Relaxed structures: Fm-3m Rh2P(100) on Fm-3m Rh(100)

1 cell of Rh2P(100) on 2 of Rh(100), with [01-1] along [001]; the film is strained by −2.4% and −2.4% in the plane and +1.1% along its normal. The learned potential PET-MAD placed the film on the substrate, for up to three pairs of terminations. DFT then relaxed up to 6 Å on each side of the interface, with the rest of the substrate held and the rest of the film rigid, and the same atoms of each slab alone.

The interface (5 P and 24 Rh atoms), relaxed in r2SCAN+rVV10:
29
Lattice="2.6831 2.6831 0 -2.6831 2.6831 0 0 0 40.32" pbc="T T F"
Rh -2.678 2.68 7.393
Rh 0.005 2.68 7.393
Rh -1.34 1.339 9.201
Rh -1.34 4.022 9.201
Rh -2.683 2.683 11.094
Rh 0.001 2.683 11.094
Rh -1.342 1.342 12.989
Rh 1.342 1.342 12.989
Rh 0 0 14.86
Rh 0 2.683 14.868
Rh -1.342 1.342 16.765
Rh 1.341 1.342 16.765
Rh 0 0 18.642
Rh 0 2.684 18.619
Rh -1.342 1.342 20.562
Rh 1.341 1.342 20.562
P 0 2.684 21.964
Rh -1.342 1.342 23.335
Rh 1.341 1.342 23.335
P 0 0.001 24.716
Rh -1.342 1.343 26.103
Rh 1.341 1.343 26.103
P 0 2.684 27.493
Rh 1.341 1.341 28.865
Rh 1.341 4.024 28.866
P 0 0.001 30.26
Rh -1.341 1.343 31.65
Rh 1.341 1.342 31.65
P 0.001 2.684 32.923

The strained slab of Fm-3m Rh2P(100) alone (5 P and 10 Rh atoms), relaxed in r2SCAN+rVV10:
15
Lattice="2.6831 2.6831 0 -2.6831 2.6831 0 0 0 25.6" pbc="T T F"
Rh -1.344 1.347 6.622
Rh 1.339 1.346 6.622
P -0.002 2.687 7.93
Rh -1.343 1.345 9.34
Rh 1.34 1.345 9.34
P -0.001 0.002 10.711
Rh -1.343 1.343 12.102
Rh 1.341 1.343 12.102
P -0.001 2.685 13.492
Rh 1.341 1.342 14.865
Rh 1.34 4.024 14.866
P -0.001 0.002 16.26
Rh -1.342 1.343 17.649
Rh 1.34 1.343 17.649
P 0 2.685 18.922

The interface (5 P and 24 Rh atoms), relaxed in r2SCAN+rVV10:
29
Lattice="2.6831 2.6831 0 -2.6831 2.6831 0 0 0 38.4" pbc="T T F"
Rh -2.678 2.68 6.688
Rh 0.005 2.68 6.688
Rh -1.34 1.339 8.497
Rh -1.34 4.022 8.497
Rh -2.683 2.683 10.39
Rh 0.001 2.683 10.39
Rh -1.342 1.342 12.284
Rh 1.342 1.342 12.284
Rh -0.001 0 14.185
Rh -0.001 2.683 14.185
Rh 1.341 1.342 16.025
Rh 1.341 4.025 16.055
Rh -0.001 2.684 17.987
Rh 2.682 2.684 17.988
P 1.339 1.343 19.387
Rh -0.003 2.685 20.765
Rh 2.679 2.685 20.765
P 1.337 4.027 22.151
Rh -0.005 2.686 23.535
Rh 2.678 2.685 23.535
P 1.336 1.344 24.917
Rh -0.005 2.686 26.307
Rh 2.678 2.686 26.307
P 1.336 4.029 27.684
Rh -0.005 0.004 29.051
Rh -0.005 2.687 29.052
P 1.338 1.349 30.459
Rh -0.005 0.007 31.732
Rh -0.005 2.686 31.732

The strained slab of Fm-3m Rh2P(100) alone (5 P and 10 Rh atoms), relaxed in r2SCAN+rVV10:
15
Lattice="2.6831 2.6831 0 -2.6831 2.6831 0 0 0 25.6" pbc="T T F"
P 1.331 1.349 6.678
Rh -0.011 2.69 7.925
Rh 2.673 2.69 7.925
P 1.331 4.031 9.35
Rh -0.011 2.689 10.723
Rh 2.672 2.689 10.723
P 1.331 1.347 12.108
Rh -0.011 2.689 13.497
Rh 2.672 2.689 13.497
P 1.331 4.032 14.875
Rh -0.011 2.69 16.242
Rh 2.673 2.691 16.241
P 1.333 1.352 17.649
Rh -0.01 0.01 18.922
Rh -0.011 2.689 18.922
